Relaxed structures from a DFT study of a Si vacancy near the interface of HfO2 on Si(001)

They can include metastable forms and reference structures, such as a clean host or a free molecule. Learned potentials proposed many of the starting structures, and made any amorphous part.

A periodic cell (H4Hf39O90Si103, net moment 2 μB), relaxed in HSE06:
236
Lattice="10.8885 0 0 0 10.8885 0 -0.3885 -0.5417 31.6355" pbc="T T T"
O 1.348 9.356 0.18
O 1.178 4.132 0.319
Si 7.65 8.403 0.405
Si 0.176 10.48 0.408
Si 5.387 10.739 0.459
Si 2.404 3.074 0.565
Si 5.842 4.98 0.74
Si 10.865 5.189 0.666
Si 2.41 8.236 0.721
Si 7.449 3.189 0.777
Si 1.238 1.309 1.698
Si 9.342 9.487 1.714
Si 6.547 1.351 1.89
Si 3.982 4.112 1.936
Si 6.714 6.805 1.909
Si 3.942 9.534 1.902
Si 9.3 4.037 1.956
Si 1.146 6.751 1.975
Si 8.029 -0.013 3.135
Si 10.717 2.592 3.148
Si 2.556 0.031 3.212
Si 5.305 8.148 3.227
Si 10.639 8.153 3.215
Si 5.216 2.675 3.308
Si 2.592 5.447 3.277
Si 8.051 5.481 3.331
Si 1.181 4.004 4.507
Si 1.165 9.513 4.542
Si 6.68 9.528 4.548
Si 9.358 1.303 4.567
Si 6.611 4.075 4.608
Si 3.933 6.828 4.599
Si 3.874 1.35 4.665
Si 9.404 6.811 4.681
Si 5.289 -0.028 5.932
Si 10.71 -0.044 5.939
Si 7.998 2.696 5.922
Si 10.792 5.377 5.938
Si 2.541 8.141 5.932
Si 2.502 2.744 5.981
Si 5.233 5.446 5.976
Si 8.001 8.17 5.962
Si 1.164 1.335 7.295
Si 6.597 1.378 7.3
Si 9.376 4.049 7.27
Si 3.703 4.265 7.346
Si 1.399 6.586 7.307
Si 6.635 6.802 7.294
Si 3.917 9.497 7.275
Si 9.402 9.463 7.329
Si 2.555 -0.024 8.612
Si 10.714 2.7 8.65
Si 8.017 5.426 8.605
Si 5.25 8.129 8.644
Si 7.989 -0.027 8.68
Si 5.163 2.803 8.657
Si -0.059 8.016 8.654
Si 3.878 1.332 9.996
Si 9.362 1.347 10.006
Si 1.174 4.018 10.033
Si 6.647 4.092 9.964
Si 9.375 6.739 10.008
Si 3.938 6.769 10.017
Si 1.228 9.483 9.975
Si 6.601 9.485 10.009
Si -0.131 -0.023 11.314
Si 8.009 2.746 11.324
Si 2.569 8.13 11.344
Si 7.953 8.081 11.332
Si 5.227 -0.035 11.357
Si 2.536 2.67 11.383
Si 5.294 5.399 11.359
Si 10.734 5.397 11.388
Si 6.579 1.423 12.607
Si 9.353 9.485 12.564
Si 3.933 4.025 12.702
Si 1.243 6.762 12.707
Si 1.188 1.308 12.775
Si 9.362 4.05 12.772
Si 6.626 6.727 12.782
Si 3.883 9.479 12.765
Si 7.984 0.035 13.784
Si 10.687 8.138 13.935
Si -0.132 2.713 14.143
Si 5.266 2.69 14.109
Si 2.643 5.402 14.072
Si 5.221 8.079 14.114
Si 2.539 -0.043 14.173
Si 7.993 5.364 14.182
Si 6.678 9.588 15.131
Si 9.237 1.307 15.276
Si 9.465 6.761 15.387
Si 1.114 9.407 15.406
Si 3.958 1.298 15.537
Si 1.306 4.082 15.488
Si 6.589 4.018 15.577
Si 3.921 6.712 15.604
Si 8.111 8.341 16.412
Si 10.322 10.59 16.54
Si 1.98 7.601 16.623
Si 5.544 -0.019 16.726
Si 7.674 2.284 16.747
Si 0.33 5.854 16.69
Si 2.907 2.956 16.864
Si 5.138 5.198 17.078
O 9.176 9.48 17.183
O 6.629 1.105 17.288
O 6.979 7.661 17.315
O 4.023 4.015 17.531
H 8.371 2.826 17.939
O 4.996 9.901 17.949
O 10.587 0.412 18.003
H 2.179 8.028 18.026
O -0.034 5.407 18.197
O 2.342 2.312 18.254
O 5.724 5.752 18.504
Hf 5.973 7.998 19.019
Hf 9.225 10.225 19.293
Hf 0.995 1.394 19.441
O 7.717 8.973 19.403
O 1.674 10.297 19.531
O 3.906 7.895 19.568
Hf 3.679 10.003 19.699
O 10.572 2.833 19.774
O 8.081 0.886 19.88
O 4.327 1.065 19.939
Hf 10.114 4.852 19.949
O 8.58 6.143 19.852
O 5.967 3.01 20.043
Hf 3.938 3.171 20.214
O 10.105 8.748 20.303
Hf 6.828 4.952 20.444
O 2.482 4.566 20.484
O 8.505 3.771 20.638
O 5.488 9.73 20.613
O 6.515 7.116 20.722
O 10.487 0.377 20.762
Hf 6.244 0.895 20.774
O 2.087 1.981 21.049
O 4.813 5.059 21.05
Hf 3.337 6.62 21.131
Hf 8.375 7.845 21.162
Hf 9.21 2.007 21.365
O 0.337 5.277 21.533
Hf 0.852 9.58 21.466
O 1.516 7.647 21.572
O 2.942 10.076 21.623
O 7.614 9.892 21.888
O 7.317 1.93 22.183
O 4.036 2.888 22.241
Hf 1.655 3.814 22.276
O 4.42 7.673 22.318
O 9.136 6.36 22.42
O -0.226 2.82 22.548
O 6.898 4.946 22.491
O 5.239 0.474 22.64
Hf 3.191 0.87 22.733
O 10.187 8.742 22.848
Hf 5.696 9.116 22.75
O 3.035 5.444 22.928
Hf 0.156 6.77 22.993
Hf 5.014 4.536 23.22
O 7.412 7.964 23.238
O 1.08 -0.242 23.255
O 9.234 0.761 23.393
O 2.033 2.26 23.666
Hf 8.617 9.756 23.709
Hf 7.836 6.012 24.018
Hf 0.209 1.481 24.081
Hf 6.774 1.493 24.092
O 0.864 5.049 24.054
O 1.634 7.732 24.343
O 5.974 3.248 24.399
O 6.672 10.36 24.424
O 3.309 -0.253 24.484
O 5.736 5.994 24.515
O 9.934 6.652 24.838
O 4.977 8.588 24.755
Hf 2.614 5.996 24.942
O 3.667 4.25 25.084
O 8.548 4.421 25.218
Hf 1.664 9.585 25.253
O 0.249 2.859 25.538
O 5.127 1.339 25.596
O 8.861 9.612 25.7
O 0.737 0.407 25.785
O 7.985 1.515 25.763
Hf 10.515 4.803 25.766
O 7.655 7.045 25.842
Hf 4.795 10.274 25.886
Hf 5.68 7.255 26.102
Hf 4.384 3.002 26.398
O 1.414 5.656 26.541
O 3.659 6.829 26.488
Hf 9.419 7.773 26.564
O 0.35 8.72 26.724
O 3.065 9.492 26.773
Hf 7.805 3.288 26.856
O 5.942 4.176 26.907
O 6.232 9.192 27.048
Hf 8.026 -0.133 27.309
O 2.52 2.694 27.346
Hf 0.492 1.826 27.355
O 9.785 3.387 27.357
O 9.905 5.992 27.51
O 4.512 0.314 27.943
O 9.838 0.492 27.861
O 7.123 1.698 28.028
Hf 2.331 6.648 28.111
O 6.113 6.73 28.124
O 8.914 8.901 28.209
O 1.446 0.214 28.547
O 7.831 4.326 28.739
O 3.68 5.278 28.684
Hf -0.059 9.721 28.689
O 4.742 2.943 28.781
Hf 3.132 9.923 28.779
Hf 5.856 4.88 28.892
Hf 10.097 4.622 29.022
O 1.659 8.45 28.978
O 0.539 2.973 29.085
O 6.956 -0.448 29.179
Hf 2.512 3.61 29.166
O 1.209 5.354 29.185
Hf 6.381 8.482 29.179
Hf 5.653 1.157 29.278
O 4.409 8.481 29.276
O 7.495 7.387 30.514
O 10.235 10.231 30.525
O 4.488 0.015 30.685
O 2.762 2.44 30.764
O 5.385 4.854 30.815
H 7.28 2.297 30.939
O 9.783 5.097 30.922
H 2.684 7.02 31.207
O 6.111 9.046 31.631

A periodic cell (H4Hf39O90Si103), relaxed in HSE06:
236
Lattice="10.8885 0 0 0 10.8885 0 -0.3885 -0.5417 31.6355" pbc="T T T"
O 6.518 9.603 0.052
O 1.38 9.382 0.213
O 1.153 4.121 0.369
Si 7.658 8.412 0.45
Si 0.192 10.492 0.437
Si 5.406 10.754 0.51
Si 2.404 3.089 0.61
Si 10.853 5.195 0.705
Si 7.474 3.2 0.828
Si 5.875 4.994 0.778
Si 2.424 8.245 0.754
Si 1.245 1.329 1.746
Si 9.361 9.49 1.744
Si 6.557 1.371 1.937
Si 3.959 9.523 1.948
Si 3.994 4.143 1.962
Si 9.293 4.064 2.042
Si 1.154 6.755 2.001
Si 6.747 6.807 1.984
Si 2.565 0.03 3.237
Si 8.043 -0.005 3.155
Si 10.742 2.634 3.216
Si 10.645 8.144 3.248
Si 5.222 2.708 3.341
Si 2.6 5.462 3.319
Si 5.301 8.12 3.294
Si 8.059 5.491 3.463
Si 9.357 1.327 4.583
Si 1.219 4.044 4.604
Si 1.163 9.519 4.555
Si 6.702 9.518 4.558
Si 3.891 1.356 4.671
Si 6.551 4.097 4.725
Si 3.914 6.809 4.697
Si 9.486 6.81 4.791
Si 10.676 -0.065 5.929
Si 5.34 0.007 5.912
Si 8.026 2.731 5.949
Si 2.497 2.679 6.017
Si 7.989 8.148 5.985
Si 2.559 8.216 5.97
Si 0.063 5.453 6.128
Si 5.092 5.389 6.167
Si 1.131 1.279 7.283
Si 6.656 1.364 7.3
Si 9.424 4.08 7.293
Si 6.601 6.79 7.317
Si 9.354 9.489 7.331
Si 3.96 9.574 7.255
Si 3.604 4.004 7.62
Si 1.519 6.849 7.591
Si 2.558 -0.018 8.617
Si 10.732 2.676 8.637
Si 8.019 5.432 8.605
Si 5.242 8.18 8.623
Si 7.993 -0.02 8.686
Si 5.241 2.668 8.694
Si 10.758 8.151 8.695
Si 1.466 3.976 9.72
Si 3.642 6.846 9.687
Si 6.615 4.112 9.943
Si 3.921 1.259 10.033
Si 9.34 1.381 10.006
Si 9.405 6.73 9.991
Si 6.623 9.473 10.011
Si 1.183 9.571 10.009
Si 0.022 5.36 11.19
Si 5.104 5.445 11.151
Si 10.714 0.031 11.338
Si 2.55 2.637 11.335
Si 7.994 2.788 11.312
Si 7.962 8.052 11.317
Si 2.546 8.178 11.297
Si 5.266 -0.075 11.386
Si 6.592 1.436 12.599
Si 3.914 4.039 12.629
Si 1.257 6.756 12.637
Si 9.335 9.481 12.55
Si 9.453 4.074 12.655
Si 6.526 6.711 12.654
Si 1.182 1.329 12.76
Si 3.887 9.466 12.751
Si 7.981 0.036 13.779
Si 10.687 8.122 13.881
Si 2.638 5.402 14.027
Si 7.987 5.37 14.041
Si 2.534 -0.042 14.138
Si -0.129 2.735 14.116
Si 5.257 2.714 14.06
Si 5.209 8.057 14.089
Si 6.659 9.582 15.104
Si 9.248 1.315 15.253
Si 9.432 6.763 15.316
Si 1.107 9.395 15.362
Si 3.952 1.309 15.496
Si 6.606 4.032 15.506
Si 1.306 4.092 15.461
Si 3.91 6.698 15.578
Si 8.102 8.344 16.379
Si 10.323 10.585 16.514
Si 0.298 5.853 16.645
Si 1.963 7.592 16.59
Si 5.534 -0.013 16.697
Si 7.67 2.294 16.701
Si 2.909 2.958 16.837
Si 5.15 5.197 17.043
O 6.625 1.114 17.242
O 9.17 9.478 17.154
O 6.987 7.664 17.303
O 4.045 4.003 17.488
H 8.347 2.843 17.901
O 4.991 9.916 17.933
O 10.599 0.395 17.983
H 2.164 8.016 17.995
O 2.342 2.317 18.231
O -0.068 5.408 18.156
O 5.731 5.746 18.477
Hf 5.976 7.993 19.004
Hf 9.229 10.219 19.274
Hf 1.003 1.391 19.423
O 7.718 8.972 19.398
O 1.678 10.295 19.525
O 3.908 7.893 19.558
Hf 3.683 10.002 19.69
O 10.578 2.83 19.759
O 8.082 0.876 19.867
O 4.33 1.064 19.937
Hf 10.118 4.85 19.925
O 8.586 6.143 19.857
O 5.969 3.008 20.045
Hf 3.941 3.169 20.215
O 10.102 8.748 20.3
Hf 6.829 4.95 20.437
O 2.481 4.566 20.479
O 8.51 3.769 20.621
O 5.488 9.727 20.608
O 10.49 0.376 20.746
O 6.515 7.111 20.706
Hf 6.248 0.887 20.771
O 2.087 1.981 21.037
O 4.813 5.058 21.043
Hf 3.339 6.62 21.126
Hf 8.371 7.843 21.158
Hf 9.214 2.005 21.349
O 0.329 5.273 21.523
Hf 0.852 9.58 21.462
O 1.515 7.645 21.573
O 2.942 10.076 21.618
O 7.605 9.892 21.895
O 7.327 1.923 22.176
O 4.033 2.888 22.238
Hf 1.65 3.811 22.268
O 4.423 7.67 22.314
O 9.133 6.365 22.427
O -0.229 2.812 22.542
O 6.898 4.952 22.484
O 5.24 0.475 22.638
Hf 3.19 0.867 22.731
O 10.186 8.742 22.85
Hf 5.692 9.117 22.753
O 3.034 5.439 22.928
Hf 0.153 6.765 22.993
Hf 5.017 4.534 23.218
O 7.404 7.961 23.238
O 1.08 -0.245 23.253
O 9.229 0.754 23.403
O 2.028 2.258 23.659
Hf 8.613 9.748 23.715
Hf 7.832 6.011 24.023
Hf 0.206 1.477 24.081
Hf 6.782 1.492 24.089
O 0.859 5.043 24.053
O 1.633 7.723 24.348
O 5.989 3.247 24.381
O 6.661 10.359 24.432
O 3.312 -0.257 24.483
O 5.732 5.988 24.522
O 9.931 6.647 24.844
O 4.974 8.58 24.761
Hf 2.61 5.983 24.944
O 3.668 4.237 25.089
O 8.54 4.418 25.227
Hf 1.663 9.579 25.253
O 0.244 2.852 25.543
O 5.124 1.346 25.599
O 8.852 9.604 25.707
O 0.739 0.403 25.787
O 7.978 1.51 25.773
Hf 10.507 4.795 25.772
O 7.65 7.041 25.849
Hf 4.804 10.274 25.882
Hf 5.675 7.249 26.114
Hf 4.369 2.994 26.417
O 1.409 5.638 26.543
O 3.654 6.813 26.498
Hf 9.419 7.767 26.571
O 0.348 8.718 26.726
O 3.07 9.482 26.77
Hf 7.795 3.282 26.868
O 5.929 4.163 26.924
O 6.226 9.187 27.055
Hf 8.021 -0.137 27.319
Hf 0.486 1.819 27.363
O 2.514 2.687 27.366
O 9.778 3.38 27.365
O 9.902 5.985 27.52
O 9.836 0.481 27.872
O 4.508 0.315 27.953
O 7.124 1.693 28.043
Hf 2.315 6.626 28.116
O 6.104 6.726 28.142
O 8.914 8.891 28.221
O 1.443 0.203 28.553
O 7.825 4.323 28.749
O 3.67 5.272 28.713
Hf -0.064 9.714 28.707
O 4.738 2.939 28.818
Hf 3.127 9.907 28.764
Hf 5.847 4.874 28.917
Hf 10.081 4.61 29.039
O 1.658 8.434 28.976
O 0.527 2.961 29.098
O 6.959 -0.456 29.187
Hf 2.499 3.601 29.19
O 1.196 5.341 29.197
Hf 6.389 8.475 29.2
Hf 5.649 1.146 29.295
O 4.422 8.506 29.315
O 10.251 10.225 30.548
O 7.488 7.393 30.555
O 4.525 0.043 30.738
O 2.745 2.454 30.799
O 5.425 4.876 30.851
O 9.777 5.073 30.946
H 7.338 2.313 30.997
H 2.692 7.03 31.236

A periodic cell (H4Hf39O90Si103, charge -1, net moment 1 μB), relaxed in HSE06:
236
Lattice="10.8885 0 0 0 10.8885 0 -0.3885 -0.5417 31.6355" pbc="T T T"
O 6.43 9.596 0.001
O 1.302 9.372 0.197
O 1.109 4.138 0.334
Si 7.592 8.42 0.432
Si 0.146 10.514 0.43
Si 5.32 10.75 0.482
Si 2.358 3.108 0.6
Si 10.818 5.217 0.697
Si 7.389 3.213 0.815
Si 5.785 5.004 0.756
Si 2.375 8.282 0.783
Si 1.204 1.345 1.73
Si 9.29 9.523 1.708
Si 6.464 1.385 1.924
Si 6.641 6.826 1.932
Si 3.93 4.147 1.974
Si 9.232 4.078 2.008
Si 1.117 6.767 2.004
Si 3.886 9.594 1.983
Si 7.971 0.015 3.134
Si 10.689 2.636 3.178
Si 10.588 8.182 3.201
Si 2.524 0.135 3.293
Si 2.551 5.47 3.336
Si 5.243 8.155 3.271
Si 5.145 2.716 3.376
Si 7.923 5.491 3.396
Si 1.113 9.565 4.517
Si 6.625 9.558 4.55
Si 9.304 1.34 4.559
Si 1.168 4.014 4.585
Si 9.326 6.843 4.65
Si 3.902 6.822 4.682
Si 3.79 1.497 4.82
Si 6.451 4.129 4.759
Si 5.245 0.007 5.933
Si 10.659 -0.021 5.919
Si 7.952 2.719 5.925
Si 10.708 5.423 5.889
Si 2.483 8.207 5.889
Si 7.962 8.203 5.949
Si 2.485 2.946 6.249
Si 5.021 5.441 6.254
Si 1.3 6.666 7.217
Si 1.139 1.33 7.263
Si 6.66 1.3 7.295
Si 9.368 4.047 7.257
Si 6.627 6.811 7.27
Si 3.903 9.493 7.262
Si 9.397 9.454 7.306
Si 2.908 5.06 8.063
Si 2.541 -0.031 8.584
Si 10.708 2.677 8.632
Si 8.014 5.425 8.579
Si -0.09 8.035 8.616
Si 5.265 8.128 8.629
Si 8.028 -0.075 8.669
Si 5.33 2.628 8.696
Si 1.358 4.025 9.795
Si 3.937 6.585 9.797
Si 1.252 9.443 9.943
Si 3.907 1.274 9.978
Si 9.386 1.315 9.996
Si 6.698 4.052 9.951
Si 9.405 6.706 9.975
Si 6.626 9.456 10
Si 2.62 8.014 11.218
Si -0.097 -0.062 11.292
Si 2.56 2.651 11.31
Si 8.051 2.709 11.32
Si -0.043 5.339 11.256
Si 5.313 5.366 11.296
Si 7.986 8.04 11.308
Si 5.254 -0.081 11.351
Si 9.378 9.452 12.537
Si 6.602 1.393 12.591
Si 1.281 6.717 12.637
Si 1.235 1.281 12.726
Si 3.96 3.988 12.651
Si 9.459 4.019 12.701
Si 6.653 6.676 12.734
Si 3.91 9.38 12.693
Si 8.01 0 13.763
Si -0.163 8.097 13.882
Si 2.672 5.364 14.025
Si 2.578 -0.104 14.104
Si -0.08 2.675 14.111
Si 5.286 2.662 14.081
Si 8.053 5.323 14.113
Si 5.257 8.025 14.081
Si 6.703 9.545 15.107
Si 9.277 1.274 15.244
Si 9.501 6.729 15.343
Si 1.144 9.37 15.362
Si 3.984 1.247 15.499
Si 6.632 3.99 15.532
Si 1.347 4.05 15.462
Si 3.951 6.665 15.568
Si 8.15 8.307 16.384
Si 10.358 10.558 16.515
Si 2.015 7.567 16.586
Si 5.577 -0.054 16.701
Si 7.708 2.252 16.706
Si 0.361 5.822 16.66
Si 2.944 2.916 16.836
Si 5.176 5.161 17.049
O 9.207 9.451 17.167
O 6.664 1.072 17.257
O 7.034 7.63 17.312
O 4.075 3.963 17.506
H 8.399 2.792 17.904
O 5.035 9.876 17.946
O 10.621 0.382 17.985
H 2.219 8.001 17.987
O 2.366 2.292 18.235
O -0.016 5.393 18.175
O 5.749 5.727 18.483
Hf 5.998 7.98 18.988
Hf 9.246 10.214 19.273
Hf 1.019 1.382 19.423
O 7.729 8.971 19.399
O 1.701 10.288 19.532
O 3.932 7.887 19.566
Hf 3.709 9.995 19.696
O 10.598 2.824 19.763
O 8.102 0.874 19.873
O 4.354 1.059 19.932
Hf 10.142 4.846 19.932
O 8.61 6.138 19.859
O 5.988 3.004 20.055
Hf 3.958 3.165 20.208
O 10.116 8.747 20.307
Hf 6.848 4.946 20.438
O 2.5 4.563 20.477
O 8.529 3.765 20.625
O 5.504 9.729 20.627
O 10.507 0.371 20.747
O 6.533 7.104 20.699
Hf 6.268 0.884 20.777
O 2.106 1.976 21.038
O 4.831 5.057 21.045
Hf 3.361 6.621 21.131
Hf 8.383 7.842 21.157
Hf 9.234 2.001 21.352
O 0.351 5.277 21.529
Hf 0.873 9.583 21.466
O 1.535 7.647 21.574
O 2.965 10.074 21.623
O 7.624 9.899 21.895
O 7.347 1.922 22.184
O 4.042 2.894 22.237
Hf 1.675 3.814 22.269
O 4.447 7.668 22.321
O 9.153 6.371 22.429
O -0.208 2.817 22.54
O 6.917 4.955 22.487
O 5.253 0.485 22.645
Hf 3.202 0.871 22.735
Hf 5.707 9.127 22.761
O 3.049 5.443 22.931
O 10.212 8.751 22.859
Hf 0.174 6.772 22.996
O 1.103 -0.225 23.245
Hf 5.032 4.54 23.218
O 7.42 7.965 23.232
O 9.255 0.757 23.402
O 2.048 2.268 23.666
Hf 8.632 9.755 23.714
Hf 7.852 6.017 24.023
Hf 0.224 1.488 24.083
Hf 6.791 1.494 24.095
O 0.875 5.053 24.06
O 1.652 7.735 24.347
O 5.993 3.248 24.379
O 6.684 10.362 24.426
O 3.323 -0.248 24.488
O 5.752 5.994 24.521
O 9.949 6.658 24.846
O 4.987 8.596 24.765
Hf 2.624 5.995 24.952
O 3.685 4.252 25.098
O 8.556 4.429 25.233
Hf 1.675 9.587 25.268
O 0.257 2.866 25.543
O 5.137 1.348 25.611
O 8.864 9.618 25.708
O 0.75 0.415 25.787
O 7.989 1.518 25.775
Hf 10.527 4.812 25.78
O 7.669 7.06 25.841
Hf 4.796 10.282 25.903
Hf 5.694 7.26 26.108
Hf 4.383 3.002 26.424
O 3.671 6.842 26.488
O 1.427 5.67 26.554
Hf 9.435 7.783 26.574
O 0.361 8.729 26.721
O 3.066 9.512 26.787
Hf 7.815 3.287 26.873
O 5.951 4.166 26.919
O 6.233 9.194 27.059
Hf 8.03 -0.138 27.326
Hf 0.498 1.835 27.364
O 2.524 2.698 27.363
O 9.796 3.4 27.367
O 9.912 6.002 27.522
O 9.841 0.503 27.864
O 4.522 0.315 27.962
O 7.129 1.692 28.047
Hf 2.36 6.673 28.128
O 6.127 6.728 28.128
O 8.933 8.913 28.218
O 1.449 0.23 28.554
O 3.693 5.279 28.673
Hf -0.056 9.737 28.717
O 4.748 2.938 28.799
O 7.837 4.325 28.751
Hf 3.133 9.945 28.817
Hf 5.863 4.879 28.91
Hf 10.11 4.638 29.042
O 1.648 8.472 28.992
O 0.545 2.99 29.091
O 6.947 -0.46 29.197
Hf 2.515 3.626 29.186
O 1.226 5.376 29.198
O 4.358 8.43 29.237
Hf 6.337 8.478 29.199
Hf 5.664 1.157 29.305
O 7.437 7.396 30.537
O 10.236 10.277 30.534
O 4.426 -0.022 30.663
O 2.735 2.484 30.798
O 5.356 4.863 30.818
O 9.766 5.121 30.928
H 7.202 2.3 30.97
H 2.697 7.094 31.277

A periodic cell (H4Hf39O90Si103, charge -2), relaxed in HSE06:
236
Lattice="10.8885 0 0 0 10.8885 0 -0.3885 -0.5417 31.6355" pbc="T T T"
O 1.286 9.378 0.182
O 1.112 4.15 0.31
Si 7.583 8.415 0.426
Si 0.132 10.521 0.432
Si 5.301 10.736 0.468
Si 2.35 3.109 0.597
Si 10.815 5.218 0.692
Si 7.37 3.215 0.802
Si 5.772 5.011 0.759
Si 2.354 8.281 0.771
Si 1.186 1.349 1.73
Si 9.275 9.525 1.71
Si 6.455 1.375 1.903
Si 6.636 6.833 1.933
Si 3.917 4.15 1.971
Si 9.225 4.076 1.986
Si 1.1 6.773 2.001
Si 3.868 9.589 1.968
Si 7.958 0.017 3.14
Si 10.662 2.637 3.175
Si 10.576 8.184 3.21
Si 2.507 0.126 3.284
Si 2.536 5.477 3.328
Si 5.237 8.175 3.266
Si 5.142 2.709 3.359
Si 7.934 5.495 3.383
Si 1.104 9.56 4.531
Si 9.282 1.344 4.578
Si 1.139 4.019 4.564
Si 6.614 9.572 4.57
Si 6.463 4.131 4.727
Si 3.89 6.845 4.658
Si 9.328 6.841 4.666
Si 3.782 1.478 4.793
Si 10.654 -0.013 5.932
Si 7.923 2.726 5.949
Si 10.726 5.433 5.916
Si 2.463 8.185 5.911
Si 5.232 0.027 5.96
Si 7.95 8.198 5.959
Si 2.484 2.946 6.185
Si 5.014 5.438 6.182
Si 1.147 1.343 7.268
Si 9.368 4.047 7.266
Si 1.41 6.557 7.258
Si 6.608 6.795 7.27
Si 3.893 9.485 7.271
Si 9.373 9.471 7.32
Si 6.527 1.426 7.355
Si 3.214 4.75 7.966
Si 2.55 -0.022 8.599
Si 7.997 5.41 8.593
Si -0.065 8.004 8.585
Si 5.252 8.107 8.644
Si 7.967 -0.021 8.661
Si 10.72 2.683 8.651
Si 5.068 2.878 8.676
Si 1.417 4.012 9.788
Si 3.947 6.514 9.786
Si 1.259 9.42 9.932
Si 3.924 1.288 9.995
Si 9.387 1.304 9.99
Si 6.676 4.025 9.965
Si 9.42 6.692 9.962
Si 6.627 9.447 9.992
Si -0.022 5.313 11.237
Si 2.64 7.981 11.195
Si -0.091 -0.08 11.284
Si 5.257 -0.094 11.348
Si 2.547 2.621 11.337
Si 8.057 2.699 11.317
Si 5.339 5.369 11.325
Si 7.998 8.029 11.298
Si 9.383 9.441 12.535
Si 6.608 1.381 12.592
Si 1.288 6.704 12.626
Si 1.229 1.259 12.743
Si 3.964 3.978 12.654
Si 9.466 4.013 12.694
Si 3.91 9.364 12.684
Si 6.671 6.676 12.75
Si 8.017 -0.009 13.764
Si -0.153 8.085 13.876
Si 2.677 5.356 14.027
Si 2.582 -0.122 14.109
Si -0.081 2.666 14.116
Si 5.29 2.652 14.084
Si 8.067 5.315 14.119
Si 5.263 8.022 14.084
Si 6.709 9.54 15.112
Si 9.277 1.267 15.25
Si 9.515 6.72 15.346
Si 1.15 9.355 15.366
Si 3.987 1.236 15.506
Si 1.353 4.041 15.469
Si 6.639 3.981 15.535
Si 3.958 6.657 15.573
Si 8.162 8.3 16.381
Si 10.365 10.551 16.515
Si 2.022 7.558 16.594
Si 5.584 -0.059 16.707
Si 7.709 2.244 16.713
Si 0.371 5.815 16.665
Si 2.956 2.912 16.843
Si 5.185 5.152 17.052
O 9.213 9.446 17.177
O 6.664 1.068 17.278
O 7.054 7.62 17.32
O 4.087 3.954 17.535
H 8.399 2.786 17.911
O 10.628 0.378 17.989
H 2.216 7.997 17.997
O 5.047 9.867 17.959
O -0.011 5.393 18.186
O 2.381 2.299 18.257
O 5.76 5.723 18.49
Hf 6.004 7.976 18.977
Hf 9.246 10.213 19.271
Hf 1.019 1.38 19.419
O 7.727 8.974 19.405
O 1.708 10.289 19.539
O 3.939 7.888 19.572
Hf 3.716 9.994 19.698
O 10.6 2.824 19.767
O 8.105 0.874 19.88
O 4.353 1.061 19.935
Hf 10.146 4.848 19.934
O 8.613 6.141 19.866
O 5.984 3.004 20.061
Hf 3.951 3.167 20.186
O 10.115 8.75 20.313
Hf 6.847 4.95 20.432
O 2.499 4.568 20.477
O 8.527 3.765 20.621
O 5.504 9.739 20.641
O 10.51 0.372 20.75
O 6.533 7.107 20.698
Hf 6.268 0.896 20.777
O 2.103 1.977 21.04
O 4.831 5.063 21.041
Hf 3.366 6.626 21.132
Hf 8.38 7.843 21.159
Hf 9.238 2.004 21.351
O 0.354 5.279 21.533
Hf 0.877 9.588 21.468
O 1.537 7.651 21.575
O 2.969 10.076 21.628
O 7.628 9.9 21.901
O 7.353 1.926 22.187
O 4.033 2.906 22.228
Hf 1.682 3.816 22.268
O 4.451 7.67 22.326
O 9.157 6.376 22.435
O -0.205 2.821 22.541
O 6.917 4.961 22.485
O 5.255 0.5 22.648
Hf 3.205 0.879 22.73
Hf 5.708 9.134 22.763
O 3.051 5.447 22.933
O 10.219 8.756 22.868
Hf 0.179 6.775 22.998
O 1.106 -0.218 23.245
Hf 5.032 4.546 23.213
O 7.42 7.967 23.234
O 9.259 0.76 23.407
O 2.052 2.274 23.669
Hf 8.635 9.758 23.715
Hf 7.853 6.019 24.025
Hf 0.227 1.495 24.084
Hf 6.793 1.497 24.097
O 0.88 5.058 24.065
O 1.659 7.74 24.347
O 5.986 3.248 24.37
O 6.684 10.366 24.424
O 3.327 -0.239 24.486
O 5.756 5.996 24.523
O 9.954 6.663 24.849
O 4.988 8.601 24.769
Hf 2.628 6.001 24.958
O 3.687 4.258 25.102
O 8.56 4.433 25.237
Hf 1.675 9.594 25.267
O 0.26 2.874 25.544
O 5.142 1.352 25.62
O 8.856 9.622 25.711
O 0.753 0.424 25.787
O 7.989 1.522 25.778
Hf 10.533 4.822 25.785
O 7.674 7.065 25.841
Hf 4.791 10.286 25.908
Hf 5.701 7.266 26.111
Hf 4.387 3.007 26.427
O 3.679 6.849 26.49
O 1.434 5.685 26.562
Hf 9.44 7.791 26.576
O 0.359 8.741 26.709
O 3.06 9.524 26.786
Hf 7.823 3.288 26.881
O 5.959 4.166 26.919
O 6.228 9.195 27.064
Hf 8.03 -0.14 27.333
Hf 0.5 1.841 27.364
O 2.529 2.702 27.364
O 9.804 3.409 27.368
O 9.915 6.011 27.524
O 9.84 0.513 27.863
O 4.523 0.314 27.965
O 7.132 1.689 28.053
Hf 2.386 6.689 28.141
O 6.132 6.73 28.13
O 8.94 8.922 28.218
O 1.449 0.239 28.554
O 3.706 5.275 28.667
Hf -0.059 9.747 28.726
O 4.755 2.937 28.799
O 7.844 4.325 28.752
Hf 3.128 9.955 28.828
Hf 5.871 4.881 28.916
Hf 10.126 4.649 29.046
O 1.635 8.484 28.989
O 0.552 2.998 29.089
O 6.941 -0.466 29.201
Hf 2.521 3.63 29.19
O 1.24 5.386 29.198
O 4.318 8.393 29.201
Hf 6.308 8.475 29.214
Hf 5.667 1.158 29.313
O 7.432 7.393 30.526
O 10.223 10.291 30.532
O 4.402 -0.05 30.635
O 2.734 2.477 30.794
O 5.354 4.874 30.817
H 7.163 2.311 30.945
O 9.767 5.135 30.92
H 2.665 7.091 31.258
O 6.014 9.034 31.599
